Relaxed surfaces of Ti2SnC (P63/mmc)

Miller indices refer to the conventional cell with roughly a = 3.2 Å, c = 13.7 Å. A slab's termination, or an adsorbate's site, needn't be the most stable one. Unless it was free, the lattice is the bulk crystal's, which may come from another functional.

A (10-10) slab with F added as an adsorbate (16 C, 1 F, 16 Sn and 32 Ti atoms), relaxed in r2SCAN with the first 32 atoms held:
65
Lattice="6.3269 0 0 0 13.7375 0 0 0 26.5718" pbc="T T F"
Sn 1.582 3.434 6.017
Sn 4.745 3.434 6.017
Ti 0 1.217 7.219
Ti 3.163 1.217 7.219
Ti 0 5.651 7.219
Ti 3.163 5.651 7.219
C 1.582 0.067 7.931
C 4.745 0.067 7.931
C 1.582 6.802 7.931
C 4.745 6.802 7.931
Sn 0 3.434 8.916
Sn 3.163 3.434 8.916
Ti 0 7.895 8.865
Ti 3.163 7.895 8.865
Ti 0 12.711 8.865
Ti 3.163 12.711 8.865
Sn 1.582 10.303 9.38
Sn 4.745 10.303 9.38
Ti 1.582 1.151 9.836
Ti 4.745 1.151 9.836
Ti 1.582 5.718 9.836
Ti 4.745 5.718 9.836
C 0 0.018 10.69
C 3.163 0.018 10.69
C 0 6.85 10.69
C 3.163 6.85 10.69
Ti 1.582 7.976 11.553
Ti 4.745 7.976 11.553
Ti 1.582 12.631 11.553
Ti 4.745 12.631 11.553
Sn 1.582 3.434 11.742
Sn 4.745 3.434 11.742
Sn 0.008 10.305 12.34
Sn 3.155 10.305 12.34
Ti 0 1.103 12.52
Ti 3.164 1.103 12.52
Ti 0 5.766 12.52
Ti 3.163 5.766 12.52
C 1.582 6.901 13.39
C 4.745 6.895 13.389
C 1.582 13.714 13.384
C 4.745 13.709 13.384
Ti 0.004 8.024 14.242
Ti 3.16 8.024 14.242
Ti 0.003 12.578 14.24
Ti 3.16 12.578 14.24
Sn 0.001 3.431 14.685
Sn 3.162 3.431 14.685
Ti 1.582 1.031 15.201
Ti 4.745 1.03 15.201
Ti 1.582 5.834 15.193
Ti 4.745 5.831 15.2
Sn 4.745 10.295 15.168
Sn 1.582 10.251 15.27
C 3.176 6.935 16.113
C 6.314 6.935 16.113
C 3.165 13.674 16.134
C 6.325 13.674 16.134
Ti 4.745 12.524 16.847
Ti 4.745 8.066 16.863
Ti 1.582 12.544 16.867
Ti 1.582 7.853 17.178
Sn 0.007 10.317 18.055
Sn 3.156 10.317 18.055
F 1.582 7.026 18.759

A (10-10) slab with F added as an adsorbate (16 C, 1 F, 16 Sn and 32 Ti atoms), relaxed in r2SCAN with the first 32 atoms held:
65
Lattice="6.3269 0 0 0 13.7375 0 0 0 26.5718" pbc="T T F"
Sn 1.582 3.434 6.017
Sn 4.745 3.434 6.017
Ti 0 1.217 7.219
Ti 3.163 1.217 7.219
Ti 0 5.651 7.219
Ti 3.163 5.651 7.219
C 1.582 0.067 7.931
C 4.745 0.067 7.931
C 1.582 6.802 7.931
C 4.745 6.802 7.931
Sn 0 3.434 8.916
Sn 3.163 3.434 8.916
Ti 0 7.895 8.865
Ti 3.163 7.895 8.865
Ti 0 12.711 8.865
Ti 3.163 12.711 8.865
Sn 1.582 10.303 9.38
Sn 4.745 10.303 9.38
Ti 1.582 1.151 9.836
Ti 4.745 1.151 9.836
Ti 1.582 5.718 9.836
Ti 4.745 5.718 9.836
C 0 0.018 10.69
C 3.163 0.018 10.69
C 0 6.85 10.69
C 3.163 6.85 10.69
Ti 1.582 7.976 11.553
Ti 4.745 7.976 11.553
Ti 1.582 12.631 11.553
Ti 4.745 12.631 11.553
Sn 1.582 3.434 11.742
Sn 4.745 3.434 11.742
Sn 0 10.305 12.339
Sn 3.163 10.295 12.361
Ti 0 1.099 12.521
Ti 3.163 1.1 12.518
Ti 0 5.765 12.512
Ti 3.163 5.771 12.516
C 1.585 6.901 13.389
C 4.742 6.901 13.389
C 1.581 13.704 13.382
C 4.746 13.704 13.382
Ti 0 8.03 14.223
Ti 0 12.568 14.247
Ti 3.163 12.574 14.247
Ti 3.163 8.012 14.293
Sn 0 3.439 14.673
Sn 3.163 3.424 14.66
Ti 1.577 1.044 15.183
Ti 4.75 1.044 15.183
Ti 1.604 5.824 15.187
Ti 4.723 5.824 15.187
Sn 1.582 10.259 15.273
Sn 4.745 10.259 15.273
C 0 6.879 15.974
C 0 13.693 16.128
C 3.163 13.708 16.122
C 3.163 6.925 16.191
Ti 1.597 12.572 16.852
Ti 4.73 12.572 16.852
Ti 1.434 7.931 17.052
Ti 4.893 7.931 17.052
Sn 3.163 10.271 18.106
Sn 0 10.466 18.068
F 0 7.397 18.44

A (10-10) slab (16 C, 16 Sn and 32 Ti atoms), relaxed in r2SCAN with the first 32 atoms held:
64
Lattice="6.3269 0 0 0 13.7375 0 0 0 26.5718" pbc="T T F"
Sn 1.582 3.434 6.017
Sn 4.745 3.434 6.017
Ti 0 1.217 7.219
Ti 3.163 1.217 7.219
Ti 0 5.651 7.219
Ti 3.163 5.651 7.219
C 1.582 0.067 7.931
C 4.745 0.067 7.931
C 1.582 6.802 7.931
C 4.745 6.802 7.931
Sn 0 3.434 8.916
Sn 3.163 3.434 8.916
Ti 0 7.895 8.865
Ti 3.163 7.895 8.865
Ti 0 12.711 8.865
Ti 3.163 12.711 8.865
Sn 1.582 10.303 9.38
Sn 4.745 10.303 9.38
Ti 1.582 1.151 9.836
Ti 4.745 1.151 9.836
Ti 1.582 5.718 9.836
Ti 4.745 5.718 9.836
C 0 0.018 10.69
C 3.163 0.018 10.69
C 0 6.85 10.69
C 3.163 6.85 10.69
Ti 1.582 7.976 11.553
Ti 4.745 7.976 11.553
Ti 1.582 12.631 11.553
Ti 4.745 12.631 11.553
Sn 1.582 3.434 11.742
Sn 4.745 3.434 11.742
Sn 0.001 10.303 12.332
Sn 3.162 10.303 12.332
Ti 0 1.106 12.521
Ti 3.164 1.106 12.521
Ti 3.164 5.763 12.522
Ti 6.326 5.763 12.522
C 1.582 6.888 13.384
C 4.745 6.889 13.385
C 1.582 13.718 13.382
C 4.745 13.718 13.383
Ti 0.001 8.02 14.24
Ti 3.163 8.02 14.24
Ti 0.001 12.588 14.239
Ti 3.163 12.588 14.239
Sn 3.164 3.437 14.69
Sn 6.326 3.437 14.69
Ti 1.582 1.032 15.205
Ti 4.745 1.03 15.209
Ti 1.582 5.84 15.209
Ti 4.745 5.843 15.214
Sn 1.582 10.304 15.178
Sn 4.745 10.304 15.159
C 0 6.934 16.147
C 3.163 6.934 16.147
C -0.001 13.676 16.143
C 3.164 13.676 16.143
Ti 1.582 8.081 16.859
Ti 4.745 8.094 16.854
Ti 1.582 12.53 16.856
Ti 4.745 12.518 16.852
Sn 0.009 10.307 18.056
Sn 3.154 10.307 18.056
